Relaxed structures from a DFT study of interstitial C near the interface of SiO2 on 4H-SiC(11-20)

They can include metastable forms and reference structures, such as a clean host or a free molecule. Learned potentials proposed many of the starting structures, and made any amorphous part.

A periodic cell (C81H4O57Si106), relaxed in r2SCAN:
248
Lattice="10.6618 0 0 0 10.0772 0 0.455 0.5969 26.1351" pbc="T T T"
C 8.127 2.136 0.508
Si 2.826 0.179 0.602
C 2.846 2.101 0.574
C 4.578 7.099 0.642
Si 6.369 7.645 0.643
C 6.442 9.541 0.597
Si 8.142 0.234 0.695
Si 4.597 5.21 0.706
C 10.075 7.245 0.725
C 1.106 9.538 0.733
Si 1.044 2.662 0.76
Si 6.354 2.746 0.755
C 0.962 4.558 0.776
C 6.362 4.617 0.803
Si 9.947 5.376 0.775
Si 1.197 7.695 0.876
Si 5.469 0.171 2.143
Si 9.044 2.754 2.124
Si 0.149 0.2 2.2
C 5.484 2.059 2.243
Si 3.721 2.691 2.173
C 3.711 4.574 2.228
C 7.297 7.128 2.2
Si 3.747 7.736 2.23
Si 9.074 7.795 2.216
C 3.697 9.639 2.175
C 9.037 9.683 2.211
C 0.144 2.086 2.251
C 9.056 4.645 2.262
Si 1.941 5.192 2.289
Si 7.276 5.244 2.296
C 2.012 7.062 2.361
Si 2.824 0.19 3.728
Si 8.143 0.219 3.738
C 2.817 2.081 3.728
C 8.154 2.111 3.706
Si 6.402 7.747 3.739
C 1.048 9.641 3.739
C 6.377 9.632 3.704
Si 1.039 2.723 3.78
Si 6.373 2.7 3.77
C 1.055 4.602 3.827
C 6.377 4.589 3.804
Si 4.603 5.216 3.773
Si 9.944 5.237 3.802
C 4.633 7.115 3.75
C 9.955 7.139 3.763
Si 1.069 7.75 3.81
Si 0.132 0.249 5.251
Si 5.488 0.175 5.268
C 0.142 2.116 5.295
C 5.487 2.069 5.303
Si 3.706 2.694 5.284
Si 9.037 2.725 5.279
C 3.711 4.588 5.31
C 9.059 4.603 5.332
Si 7.283 5.216 5.326
C 7.304 7.112 5.26
Si 3.74 7.735 5.293
Si 9.041 7.754 5.276
C 3.713 9.621 5.27
C 9.031 9.65 5.274
Si 1.94 5.233 5.379
C 1.942 7.144 5.375
C 4.726 7.077 6.746
Si 0.924 7.921 6.747
Si 2.811 0.168 6.805
Si 8.151 0.181 6.827
C 2.82 2.051 6.821
C 8.156 2.072 6.826
Si 6.379 2.675 6.848
Si 4.627 5.176 6.842
C 9.887 7.127 6.833
Si 6.444 7.726 6.793
C 6.383 9.61 6.809
C 0.993 9.752 6.78
Si 1.036 2.684 6.859
C 1.071 4.573 6.917
C 6.398 4.562 6.855
Si 9.953 5.224 6.879
Si 3.94 7.676 8.285
C 3.689 9.556 8.346
Si 10.779 0.192 8.385
C 5.504 2.006 8.386
C 10.79 2.07 8.405
Si 3.736 2.602 8.367
Si 9.022 2.694 8.387
C 3.805 4.439 8.38
C 9.034 4.583 8.397
Si 7.259 5.199 8.398
C 7.254 7.096 8.373
C 1.361 7.477 8.422
Si 9.008 7.723 8.402
C 9.015 9.613 8.382
Si 5.487 10.209 8.365
Si 2.037 4.988 8.51
C 2.458 6.708 8.508
C 2.785 2.01 9.893
C 8.129 2.054 9.931
Si 6.353 2.662 9.941
C 6.377 4.551 9.943
Si 4.599 5.164 9.926
C 4.647 7.067 9.909
Si 6.394 7.708 9.935
C 6.348 9.593 9.925
Si 2.775 10.186 9.91
Si 8.12 10.237 9.929
Si 0.996 2.645 9.974
C 0.998 4.522 9.987
Si 9.891 5.189 9.952
C 9.756 7.077 10.013
C 0.962 9.646 9.966
Si 0.785 7.768 10.085
Si 3.653 2.652 11.431
Si 3.667 7.683 11.402
C 5.433 2.045 11.482
C 10.749 2.066 11.543
Si 8.984 2.678 11.487
C 3.678 4.543 11.46
C 9.014 4.559 11.487
Si 1.907 5.196 11.486
Si 7.238 5.184 11.49
C 1.867 7.094 11.463
C 7.222 7.079 11.495
Si 8.959 7.72 11.538
C 3.657 9.571 11.452
C 8.972 9.609 11.486
Si 5.424 10.227 11.458
Si 10.743 10.262 11.518
C 2.716 2.015 12.916
C 4.589 7.013 12.906
C 8.057 2.032 13.017
C 6.347 4.55 13.039
Si 4.565 5.138 13.016
Si 9.925 5.214 13.001
C 9.915 7.099 13.047
Si 1.036 7.727 13.046
Si 6.322 7.718 12.982
C 0.97 9.603 13.037
C 6.268 9.611 13.005
Si 2.739 10.21 12.992
Si 8.046 10.215 13.015
Si 1 2.713 13.084
Si 6.304 2.669 13.053
C 1.061 4.61 13.072
Si 3.539 2.574 14.448
Si 3.814 7.66 14.411
Si 8.948 2.715 14.467
C 9.006 4.594 14.507
Si 7.253 5.282 14.519
C 7.218 7.143 14.523
C 3.688 9.503 14.49
C 8.953 9.545 14.497
Si 10.667 10.203 14.542
C 5.325 2.019 14.58
C 10.697 2.023 14.609
C 3.693 4.478 14.605
Si 1.96 5.308 14.624
C 2.036 7.19 14.558
Si 8.979 7.688 14.568
Si 5.412 10.203 14.597
H 8.464 9.929 15.401
H 2.834 2.057 15.636
O 4.717 7.243 15.749
O 3.018 9.472 15.813
O 5.44 2.673 15.895
O 0.926 5.044 15.853
O 6.403 4.987 15.883
Si 9.98 5.298 15.947
O 9.653 6.907 15.895
O 0.521 9.447 15.897
O 6.159 9.447 15.855
O 8.427 2.317 15.989
O 0.315 2.417 16.017
Si 4.955 4.265 16.006
Si 6.253 7.799 15.993
Si 1.75 8.393 15.982
Si 9.66 2.785 16.967
O 9.57 4.404 17.25
O 4.322 4.603 17.441
O 6.909 7.467 17.446
O 1.638 7.586 17.366
O 9.671 2.039 18.365
Si 7.156 8.118 18.923
Si 4.543 4.277 19
Si 1.724 7.79 18.962
O 8.606 8.861 18.966
O 5.856 9.064 19.148
O 3.307 8.029 19.213
O 4.004 2.807 19.306
O 6.114 4.33 19.354
O 0.63 8.925 19.358
O 3.699 10.424 19.624
Si 9.302 2.097 19.934
O 3.739 5.318 19.911
O 1.391 6.478 19.861
Si 4.404 9.019 19.853
Si 9.828 9.198 20.001
O 7.751 2.448 20.161
O 7.19 7.088 20.161
Si 3.297 1.737 20.255
O 1.706 1.989 20.254
O 9.664 0.643 20.489
Si 6.868 3.701 20.645
O 10.158 3.19 20.754
Si 2.459 5.702 20.813
Si 0.987 2.971 21.317
O 7.744 4.863 21.328
O 1.737 4.397 21.413
O 9.725 8.372 21.378
O 4.599 8.637 21.41
Si 7.178 6.346 21.598
O 5.789 3.261 21.742
O 3.718 1.77 21.813
O 3.018 6.608 22.04
O 5.659 6.344 22.171
Si 4.416 7.361 22.386
Si 5.006 2.21 22.663
O 8.111 6.998 22.747
O 1.026 2.292 22.797
Si 8.998 8.347 22.814
O 5.925 0.935 22.967
O 8.012 9.585 23.119
Si 7.216 0.675 23.905
O 8.101 2.04 23.913
O 4.433 7.902 23.903
O 4.553 2.902 24.038
O 10.065 3.79 24.038
O 10.151 8.284 23.956
Si 0.879 3.144 24.161
O 2.245 4.034 24.332
O 7.617 4.578 24.424
Si 8.667 3.318 24.732
Si 3.66 3.683 25.115
O 7.476 7.436 25.45
Si 3.987 8.369 25.37
Si 10.328 8.995 25.389
O 6.498 10.487 25.364
O 4.344 5.112 25.52
Si 7.795 5.812 25.492
O 0.995 9.971 25.504
O 3.896 10.009 25.465
O 9.176 10.132 25.51
O 0.779 2.472 25.635
H 6.039 2.901 25.727
O 9.404 5.667 25.674
O 2.499 7.76 25.698
H 1.948 5.554 26.045

A periodic cell (C81H4O57Si106), relaxed in r2SCAN:
248
Lattice="10.6618 0 0 0 10.0772 0 0.455 0.5969 26.1351" pbc="T T T"
C 8.081 2.132 0.505
Si 2.782 0.178 0.554
C 2.802 2.103 0.553
C 4.534 7.1 0.637
Si 6.326 7.643 0.649
C 6.4 9.537 0.6
Si 8.095 0.23 0.693
Si 0.998 2.659 0.747
Si 4.553 5.212 0.696
C 10.029 7.243 0.727
C 1.062 9.538 0.716
Si 6.31 2.744 0.754
C 0.913 4.554 0.762
C 6.318 4.616 0.8
Si 9.9 5.373 0.77
Si 1.155 7.693 0.865
Si 5.426 0.169 2.14
Si 8.996 2.75 2.121
C 3.654 9.637 2.107
Si 0.095 0.194 2.184
C 0.096 2.078 2.239
C 5.44 2.058 2.244
Si 3.679 2.696 2.152
C 3.667 4.578 2.217
C 7.248 7.127 2.211
Si 3.701 7.734 2.222
Si 9.023 7.792 2.22
C 8.985 9.679 2.207
C 9.007 4.64 2.255
Si 1.893 5.187 2.27
Si 7.228 5.242 2.296
C 1.963 7.058 2.351
Si 2.775 0.19 3.625
Si 8.088 0.213 3.737
C 2.774 2.085 3.701
C 8.109 2.107 3.707
C 0.997 9.635 3.718
C 6.324 9.639 3.714
Si 0.989 2.704 3.77
Si 6.327 2.697 3.777
C 0.999 4.585 3.803
C 6.33 4.587 3.803
Si 4.564 5.227 3.76
Si 9.889 5.233 3.795
C 4.593 7.121 3.756
C 9.893 7.134 3.771
Si 1.013 7.743 3.801
Si 6.359 7.755 3.758
C 3.656 9.62 5.119
Si 5.435 0.184 5.302
Si 10.722 0.186 5.252
C 0.1 2.08 5.302
C 5.442 2.078 5.324
Si 3.674 2.731 5.252
Si 8.99 2.712 5.282
C 3.678 4.613 5.299
C 9.001 4.599 5.324
Si 1.896 5.227 5.325
Si 7.223 5.223 5.331
C 1.901 7.12 5.33
C 7.229 7.115 5.305
Si 3.674 7.741 5.289
Si 8.999 7.749 5.308
C 8.972 9.638 5.268
Si 2.59 0.303 6.455
Si 8.138 0.175 6.843
C 8.126 2.075 6.839
C 2.736 2.159 6.767
Si 0.969 2.739 6.844
C 9.9 7.127 6.849
C 0.94 9.63 6.786
C 6.383 9.609 6.836
Si 6.343 2.692 6.872
C 1 4.611 6.863
C 6.346 4.589 6.872
Si 4.571 5.219 6.854
Si 9.889 5.234 6.86
C 4.563 7.135 6.86
Si 1.018 7.742 6.853
Si 6.361 7.74 6.858
C 3.812 10.103 7.631
C 5.489 2.083 8.436
C 10.8 2.081 8.404
Si 3.689 2.66 8.371
Si 9.017 2.696 8.394
C 3.689 4.566 8.398
C 9.024 4.585 8.399
Si 1.907 5.203 8.406
Si 7.248 5.214 8.41
C 1.907 7.108 8.399
C 7.255 7.107 8.394
Si 9.03 7.741 8.399
C 9.041 9.63 8.391
Si 0.147 10.267 8.386
Si 5.527 10.262 8.413
Si 3.702 7.619 8.469
C 3.887 9.436 8.829
C 2.807 2.023 9.921
C 8.155 2.066 9.946
Si 9.926 5.208 9.936
C 9.932 7.104 9.934
Si 1.04 7.728 9.95
Si 6.4 7.737 9.946
C 1.023 9.621 9.946
Si 1.032 2.682 9.962
Si 6.378 2.687 9.972
C 1.043 4.571 9.954
C 6.387 4.569 9.96
Si 4.609 5.164 9.959
C 4.631 7.042 9.965
C 6.451 9.623 9.975
Si 8.186 10.246 9.96
Si 2.79 10.211 10.089
C 5.472 2.057 11.512
C 10.802 2.076 11.534
Si 3.694 2.658 11.462
Si 9.031 2.688 11.485
C 3.712 4.538 11.488
C 9.058 4.576 11.477
Si 1.949 5.199 11.495
Si 7.28 5.205 11.491
C 1.949 7.097 11.478
C 7.307 7.099 11.474
Si 3.731 7.692 11.481
Si 9.076 7.732 11.487
C 9.057 9.618 11.498
Si 5.492 10.239 11.491
Si 10.811 10.255 11.513
C 3.716 9.583 11.579
C 4.675 7.018 12.945
C 2.762 2.02 12.95
C 8.112 2.038 13.017
C 6.403 4.559 13.045
Si 4.621 5.142 13.034
Si 9.975 5.225 12.994
C 9.981 7.106 13.03
Si 1.098 7.735 13.04
Si 6.411 7.73 12.987
C 1.032 9.611 13.046
C 6.339 9.62 13.036
Si 8.117 10.217 13.024
Si 1.046 2.717 13.09
Si 6.357 2.676 13.07
C 1.105 4.614 13.071
Si 2.796 10.22 13.084
Si 3.885 7.665 14.445
Si 3.596 2.582 14.473
Si 8.998 2.723 14.463
C 9.063 4.602 14.502
Si 7.312 5.288 14.523
C 7.291 7.146 14.531
C 9.018 9.547 14.507
Si 10.724 10.209 14.545
C 5.385 2.027 14.604
C 10.742 2.027 14.613
C 3.748 4.484 14.616
Si 2.016 5.314 14.625
C 2.099 7.195 14.563
Si 9.048 7.691 14.558
C 3.749 9.508 14.566
Si 5.483 10.208 14.632
H 8.525 9.921 15.412
H 2.893 2.063 15.663
O 4.79 7.233 15.772
O 5.482 2.684 15.921
O 0.985 5.036 15.852
O 6.462 4.988 15.887
Si 10.04 5.3 15.943
O 9.731 6.912 15.881
O 3.112 9.426 15.903
O 6.235 9.444 15.884
O 0.608 9.469 15.894
O 8.462 2.332 15.981
O 0.352 2.417 16.025
Si 5.008 4.28 16.017
Si 6.325 7.795 16.004
Si 1.806 8.385 16.002
Si 9.692 2.791 16.966
O 9.62 4.411 17.246
O 4.361 4.626 17.442
O 1.637 7.567 17.375
O 6.969 7.443 17.454
O 9.67 2.038 18.36
Si 7.173 8.101 18.932
Si 4.551 4.282 19
Si 1.718 7.777 18.97
O 8.606 8.871 18.983
O 5.857 9.026 19.14
O 3.294 8.037 19.224
O 3.966 2.827 19.293
O 6.121 4.302 19.36
O 0.626 8.91 19.37
O 3.743 10.435 19.615
Si 9.309 2.096 19.93
O 3.763 5.338 19.909
O 1.392 6.458 19.859
Si 4.409 9.012 19.852
Si 9.829 9.2 20.016
Si 3.29 1.735 20.24
O 1.694 1.953 20.244
O 7.757 2.429 20.173
O 7.206 7.068 20.166
O 9.686 0.649 20.496
O 10.166 3.201 20.733
Si 6.87 3.679 20.654
Si 2.469 5.69 20.805
Si 0.99 2.956 21.301
O 7.739 4.843 21.342
O 1.769 4.366 21.389
O 9.707 8.375 21.391
O 4.599 8.629 21.41
Si 7.171 6.327 21.603
O 5.785 3.24 21.743
O 3.693 1.779 21.802
O 3.01 6.598 22.038
O 5.648 6.33 22.164
Si 4.408 7.35 22.381
Si 4.979 2.206 22.662
O 0.998 2.288 22.786
O 8.094 6.985 22.755
Si 8.966 8.342 22.818
O 5.88 0.92 22.974
O 7.972 9.575 23.119
Si 7.174 0.663 23.909
O 8.053 2.032 23.914
O 4.415 7.88 23.902
O 4.517 2.913 24.027
O 10.018 3.779 24.025
O 10.113 8.275 23.962
Si 0.836 3.142 24.147
O 2.199 4.038 24.319
O 7.572 4.573 24.423
Si 8.622 3.312 24.728
Si 3.616 3.69 25.099
Si 3.946 8.364 25.355
Si 10.278 8.991 25.392
O 3.836 10.005 25.411
O 6.45 10.476 25.366
O 4.299 5.117 25.509
Si 7.752 5.809 25.49
O 7.437 7.434 25.456
O 0.945 9.965 25.492
O 9.128 10.13 25.506
O 0.736 2.468 25.622
H 5.991 2.897 25.73
O 9.362 5.663 25.666
O 2.458 7.756 25.686
H 1.894 5.55 26.027

A periodic cell (C81H4O57Si106), relaxed in r2SCAN:
248
Lattice="10.6618 0 0 0 10.0772 0 0.455 0.5969 26.1351" pbc="T T T"
C 8.116 2.103 0.505
Si 2.818 0.145 0.586
C 2.834 2.067 0.568
C 4.566 7.066 0.636
Si 6.358 7.612 0.641
C 6.434 9.508 0.591
Si 8.134 0.201 0.692
Si 4.584 5.177 0.698
C 10.064 7.21 0.722
C 1.101 9.502 0.734
Si 1.031 2.623 0.756
Si 6.342 2.713 0.751
C 0.945 4.519 0.763
C 6.349 4.585 0.797
Si 9.933 5.341 0.768
Si 1.189 7.657 0.868
Si 5.466 0.137 2.133
Si 9.033 2.719 2.121
C 3.694 9.602 2.148
Si 0.14 0.16 2.204
C 0.131 2.044 2.248
C 5.475 2.026 2.24
Si 3.71 2.657 2.166
C 3.697 4.539 2.219
C 7.285 7.095 2.2
Si 3.735 7.698 2.225
Si 9.061 7.759 2.216
C 9.03 9.647 2.207
C 9.04 4.609 2.252
Si 1.924 5.151 2.272
Si 7.261 5.212 2.29
C 1.997 7.021 2.352
Si 2.819 0.15 3.688
Si 8.15 0.184 3.738
C 2.806 2.041 3.719
C 8.147 2.078 3.707
C 4.627 7.082 3.748
Si 6.395 7.716 3.744
C 1.047 9.598 3.743
C 6.381 9.602 3.694
Si 1.025 2.669 3.78
Si 6.364 2.67 3.767
C 1.029 4.551 3.803
C 6.362 4.558 3.797
Si 4.59 5.184 3.763
Si 9.923 5.203 3.792
C 9.931 7.104 3.767
Si 1.053 7.707 3.806
Si 5.491 0.154 5.246
C 3.715 9.592 5.203
Si 0.158 0.16 5.295
C 0.141 2.049 5.315
C 5.476 2.046 5.303
Si 3.695 2.67 5.272
Si 9.03 2.687 5.281
C 3.692 4.544 5.294
C 9.032 4.573 5.32
Si 1.923 5.19 5.327
Si 7.254 5.196 5.322
C 1.935 7.088 5.333
C 7.271 7.091 5.289
Si 3.723 7.69 5.294
Si 9.039 7.724 5.3
C 9.047 9.616 5.278
Si 2.821 0.186 6.698
Si 8.17 0.166 6.815
C 2.798 2.058 6.827
C 8.143 2.06 6.831
Si 6.364 2.679 6.843
Si 4.595 5.158 6.83
C 4.614 7.007 6.799
C 9.921 7.111 6.846
Si 6.363 7.699 6.823
C 6.415 9.6 6.776
Si 1.018 2.686 6.856
C 1.025 4.564 6.86
C 6.374 4.552 6.858
Si 9.915 5.212 6.855
Si 1.043 7.719 6.858
C 1.051 9.621 6.859
C 3.915 9.485 7.968
Si 5.563 0.195 8.298
Si 10.793 0.201 8.409
C 5.465 2.066 8.396
C 10.794 2.09 8.415
Si 3.673 2.664 8.393
Si 9.013 2.703 8.387
C 3.69 4.557 8.393
C 9.024 4.59 8.393
Si 1.908 5.202 8.395
Si 7.246 5.211 8.394
C 1.903 7.08 8.377
C 7.254 7.109 8.375
Si 3.705 7.662 8.356
Si 9.029 7.74 8.384
C 9.017 9.631 8.384
C 3.245 9.337 9.162
C 8.118 2.082 9.934
Si 6.342 2.703 9.948
C 6.363 4.582 9.94
Si 4.59 5.207 9.934
Si 9.903 5.246 9.929
C 4.612 7.085 9.91
C 9.918 7.137 9.929
Si 6.36 7.736 9.909
Si 1.046 7.765 9.93
C 6.309 9.638 9.915
Si 8.106 10.264 9.929
C 2.753 2.145 9.976
Si 0.978 2.75 9.978
C 1.013 4.62 9.954
C 0.886 9.667 10.019
Si 2.58 0.343 10.32
Si 3.691 7.76 11.422
C 5.429 2.108 11.5
C 10.747 2.121 11.547
Si 3.659 2.749 11.493
Si 8.981 2.728 11.483
C 3.691 4.614 11.489
C 9.021 4.614 11.468
Si 7.243 5.237 11.474
Si 1.92 5.256 11.49
C 1.921 7.149 11.47
C 7.265 7.134 11.452
Si 9.034 7.762 11.47
C 8.944 9.648 11.497
Si 5.418 10.297 11.492
Si 10.692 10.299 11.546
C 3.662 9.657 11.652
C 4.629 7.086 12.92
C 2.716 2.082 12.97
C 8.065 2.083 13.019
C 6.364 4.609 13.036
Si 4.588 5.214 13.03
Si 9.937 5.269 12.985
C 9.941 7.151 13.017
Si 1.059 7.785 13.03
Si 6.366 7.774 12.966
C 6.277 9.667 13.025
Si 8.047 10.261 13.032
Si 6.315 2.727 13.063
Si 0.997 2.771 13.099
C 1.069 4.665 13.066
C 0.963 9.664 13.06
Si 2.733 10.281 13.143
Si 3.841 7.721 14.428
Si 3.555 2.645 14.488
Si 8.954 2.77 14.467
C 9.025 4.648 14.496
Si 7.276 5.337 14.511
C 7.251 7.194 14.51
Si 9.007 7.736 14.545
C 8.964 9.593 14.51
C 5.342 2.077 14.595
C 10.698 2.074 14.622
C 3.715 4.546 14.618
Si 1.978 5.367 14.62
C 2.057 7.246 14.555
C 3.687 9.563 14.608
Si 5.426 10.256 14.631
Si 10.67 10.252 14.564
H 8.464 9.954 15.417
H 2.863 2.13 15.686
O 0.945 5.083 15.844
O 4.755 7.277 15.75
O 5.454 2.738 15.908
O 6.431 5.042 15.88
Si 10.001 5.347 15.937
O 9.69 6.959 15.869
O 3.078 9.449 15.949
O 0.567 9.505 15.904
O 6.195 9.489 15.87
O 8.422 2.383 15.988
O 0.312 2.467 16.03
Si 4.979 4.334 16.015
Si 6.288 7.838 15.988
Si 1.764 8.415 16.013
Si 9.654 2.842 16.972
O 9.581 4.463 17.244
O 6.943 7.488 17.435
O 1.605 7.574 17.372
O 4.346 4.655 17.453
O 9.649 2.087 18.364
Si 7.167 8.122 18.922
Si 4.547 4.271 19.002
Si 1.721 7.771 18.968
O 8.61 8.876 18.973
O 5.854 9.051 19.148
O 3.308 8.006 19.203
O 4.003 2.792 19.264
O 6.116 4.307 19.363
O 0.639 8.914 19.371
O 3.685 10.408 19.603
Si 4.397 9.007 19.843
Si 9.301 2.104 19.938
O 3.739 5.29 19.932
O 1.392 6.457 19.864
Si 9.837 9.2 20.006
O 7.206 7.077 20.146
Si 3.295 1.73 20.226
O 1.706 1.996 20.235
O 7.748 2.425 20.186
O 9.692 0.651 20.476
Si 6.867 3.684 20.658
O 10.158 3.194 20.76
Si 2.456 5.686 20.823
Si 0.988 2.96 21.316
O 7.746 4.851 21.326
O 1.734 4.386 21.432
O 9.723 8.375 21.38
O 4.585 8.633 21.403
Si 7.18 6.335 21.584
O 3.721 1.762 21.782
O 5.79 3.253 21.759
O 3.014 6.6 22.042
O 5.657 6.339 22.145
Si 4.415 7.352 22.377
Si 4.998 2.188 22.656
O 8.111 6.981 22.738
O 1.024 2.263 22.788
Si 8.992 8.331 22.813
O 5.912 0.91 22.959
O 8.001 9.562 23.116
Si 7.2 0.649 23.901
O 8.087 2.012 23.91
O 4.44 7.876 23.898
O 4.532 2.863 24.035
O 10.054 3.755 24.034
O 10.143 8.257 23.954
Si 0.869 3.11 24.157
O 2.232 4.003 24.33
O 7.604 4.547 24.418
Si 8.655 3.288 24.729
Si 3.646 3.651 25.111
O 7.466 7.405 25.447
Si 3.978 8.337 25.362
Si 10.316 8.963 25.39
O 3.88 9.977 25.444
O 6.487 10.456 25.36
O 4.332 5.079 25.511
Si 7.782 5.78 25.487
O 0.984 9.938 25.507
O 9.167 10.102 25.506
O 0.768 2.434 25.629
H 6.027 2.869 25.723
O 9.392 5.635 25.665
O 2.49 7.727 25.686
H 1.927 5.513 26.028

A periodic cell (C81H4O57Si106, charge +1, net moment 1 μB), relaxed in r2SCAN:
248
Lattice="10.6618 0 0 0 10.0772 0 0.455 0.5969 26.1351" pbc="T T T"
C 8.121 2.141 0.5
Si 2.823 0.186 0.577
C 2.84 2.108 0.56
C 4.57 7.107 0.646
Si 6.362 7.652 0.641
C 6.44 9.547 0.588
Si 8.14 0.24 0.683
Si 1.036 2.663 0.745
Si 6.349 2.754 0.739
Si 4.589 5.218 0.693
C 10.068 7.249 0.726
C 1.106 9.541 0.73
C 0.95 4.559 0.761
C 6.354 4.625 0.792
Si 9.938 5.381 0.761
Si 1.192 7.697 0.869
Si 5.472 0.18 2.122
Si 3.716 2.703 2.149
Si 9.036 2.758 2.108
C 3.7 9.645 2.147
Si 0.144 0.201 2.193
C 0.135 2.085 2.241
C 5.478 2.068 2.233
C 3.702 4.586 2.22
C 9.043 4.648 2.249
C 7.286 7.136 2.207
Si 3.737 7.742 2.23
Si 9.064 7.798 2.212
C 9.035 9.686 2.203
Si 1.928 5.193 2.267
Si 7.265 5.252 2.282
C 2 7.063 2.36
Si 2.823 0.201 3.67
Si 8.154 0.223 3.726
C 2.811 2.094 3.705
C 8.148 2.116 3.7
Si 6.397 7.761 3.745
C 1.055 9.639 3.738
C 6.383 9.645 3.691
Si 1.026 2.711 3.767
Si 6.366 2.712 3.752
C 1.031 4.591 3.805
C 6.362 4.601 3.794
Si 4.595 5.24 3.757
Si 9.923 5.239 3.786
C 4.626 7.138 3.774
C 9.931 7.14 3.771
Si 1.052 7.747 3.806
Si 5.501 0.199 5.236
Si 3.7 2.747 5.24
C 3.712 9.647 5.213
Si 0.156 0.193 5.275
C 0.137 2.082 5.301
C 5.474 2.092 5.296
Si 9.028 2.721 5.266
C 3.702 4.623 5.298
C 9.029 4.607 5.318
Si 1.918 5.232 5.326
Si 7.254 5.234 5.314
C 1.931 7.128 5.346
C 7.264 7.126 5.3
Si 3.704 7.752 5.309
Si 9.042 7.753 5.301
C 9.061 9.643 5.264
Si 2.75 0.339 6.613
Si 8.202 0.188 6.796
C 8.148 2.083 6.818
C 2.77 2.175 6.765
Si 0.991 2.733 6.837
Si 6.375 2.721 6.822
Si 4.587 5.205 6.85
Si 6.382 7.736 6.841
C 6.459 9.624 6.75
C 1.01 4.602 6.862
C 6.365 4.601 6.855
Si 9.905 5.235 6.857
C 4.583 7.126 6.878
C 9.922 7.134 6.855
Si 1.047 7.742 6.87
C 1.056 9.647 6.854
C 3.948 9.987 7.918
Si 5.704 0.247 8.277
C 5.502 2.104 8.378
C 10.793 2.077 8.399
Si 3.678 2.651 8.363
Si 9.014 2.695 8.383
C 3.687 4.556 8.405
C 9.02 4.583 8.393
Si 1.887 5.164 8.416
Si 7.246 5.208 8.402
C 1.876 7.058 8.426
C 7.25 7.105 8.387
Si 9.026 7.734 8.394
C 9.022 9.625 8.377
Si 10.791 10.265 8.403
Si 3.691 7.461 8.49
C 3.419 9.237 8.859
C 2.768 2.012 9.914
C 8.124 2.052 9.93
C 6.372 4.554 9.947
Si 9.896 5.196 9.941
C 9.893 7.09 9.942
Si 6.364 7.702 9.93
C 6.322 9.605 9.898
Si 8.125 10.236 9.933
Si 0.99 2.677 9.967
Si 6.359 2.683 9.957
C 1.013 4.557 9.964
Si 4.593 5.128 9.978
C 4.617 6.995 9.996
Si 0.991 7.704 9.972
C 0.891 9.603 10.004
Si 2.607 10.23 10.161
C 5.432 2.051 11.486
C 10.752 2.065 11.536
Si 3.651 2.648 11.465
Si 8.986 2.68 11.487
C 3.675 4.521 11.495
C 9.019 4.566 11.476
Si 1.912 5.185 11.507
Si 7.243 5.193 11.491
C 1.908 7.084 11.489
C 7.258 7.091 11.467
Si 3.687 7.671 11.492
Si 9.024 7.717 11.492
C 8.95 9.603 11.493
Si 5.417 10.242 11.468
Si 10.703 10.246 11.542
C 3.652 9.572 11.556
C 2.715 2.009 12.945
C 8.063 2.03 13.014
C 6.36 4.551 13.039
Si 4.577 5.131 13.045
Si 9.931 5.214 13
C 4.624 7.008 12.954
C 9.931 7.097 13.03
Si 6.357 7.719 12.986
C 6.265 9.611 13.007
Si 8.04 10.211 13.027
Si 0.996 2.707 13.096
Si 6.312 2.67 13.062
C 1.062 4.603 13.076
Si 1.048 7.724 13.053
C 0.962 9.601 13.052
Si 2.73 10.213 13.085
Si 3.547 2.575 14.475
Si 8.95 2.714 14.47
C 9.016 4.593 14.502
Si 7.267 5.28 14.524
C 7.239 7.14 14.525
Si 3.833 7.656 14.457
C 8.954 9.541 14.503
C 5.335 2.019 14.589
C 10.696 2.018 14.616
C 3.702 4.475 14.622
Si 1.97 5.305 14.636
C 2.048 7.186 14.57
Si 8.995 7.683 14.561
C 3.687 9.5 14.559
Si 5.418 10.202 14.619
Si 10.663 10.199 14.56
H 8.46 9.911 15.41
H 2.843 2.046 15.659
O 4.743 7.234 15.78
O 5.443 2.671 15.904
O 0.935 5.027 15.856
O 6.417 4.98 15.882
Si 9.991 5.292 15.95
O 9.681 6.904 15.878
O 0.538 9.446 15.902
O 3.044 9.431 15.887
O 6.185 9.441 15.858
O 8.421 2.319 15.986
O 0.309 2.413 16.02
Si 4.967 4.266 16.026
Si 6.281 7.794 16.009
Si 1.75 8.373 16.014
Si 9.652 2.781 16.975
O 9.567 4.402 17.247
O 6.948 7.457 17.448
O 1.611 7.554 17.383
O 4.332 4.609 17.452
O 9.658 2.031 18.365
Si 7.169 8.112 18.933
Si 4.545 4.277 19.014
Si 1.717 7.778 18.98
O 8.609 8.869 18.972
O 5.853 9.04 19.136
O 3.301 8.025 19.206
O 4.001 2.805 19.303
O 6.118 4.327 19.36
O 0.631 8.923 19.364
O 3.712 10.42 19.62
Si 4.404 9.008 19.849
Si 9.3 2.093 19.94
O 3.74 5.32 19.92
O 1.389 6.473 19.885
Si 9.831 9.199 20.01
Si 3.297 1.73 20.249
O 1.705 1.978 20.246
O 7.749 2.439 20.169
O 7.206 7.082 20.169
O 9.673 0.644 20.5
O 10.162 3.192 20.745
Si 6.871 3.696 20.65
Si 2.461 5.693 20.828
Si 0.989 2.961 21.31
O 7.75 4.854 21.336
O 1.746 4.382 21.419
O 9.723 8.367 21.381
O 4.599 8.625 21.405
Si 7.185 6.337 21.605
O 5.787 3.259 21.743
O 3.711 1.769 21.809
O 3.022 6.596 22.056
O 5.665 6.337 22.173
Si 4.421 7.352 22.386
Si 5 2.207 22.657
O 1.017 2.281 22.791
O 8.114 6.989 22.76
Si 8.996 8.341 22.815
O 5.916 0.93 22.963
O 8.009 9.579 23.12
Si 7.209 0.672 23.895
O 8.094 2.038 23.907
O 4.443 7.895 23.905
O 4.549 2.902 24.034
O 10.059 3.794 24.032
O 10.15 8.28 23.958
Si 0.871 3.141 24.148
O 2.234 4.035 24.325
O 7.606 4.578 24.418
Si 8.659 3.32 24.716
Si 3.652 3.69 25.097
Si 3.983 8.372 25.36
Si 10.323 8.998 25.384
O 3.888 10.012 25.444
O 6.494 10.489 25.359
O 4.332 5.119 25.512
Si 7.787 5.819 25.477
O 7.469 7.444 25.452
O 0.992 9.971 25.505
O 9.176 10.138 25.505
O 0.77 2.47 25.626
H 6.03 2.903 25.717
O 9.395 5.677 25.662
O 2.497 7.761 25.696
H 1.932 5.553 26.026
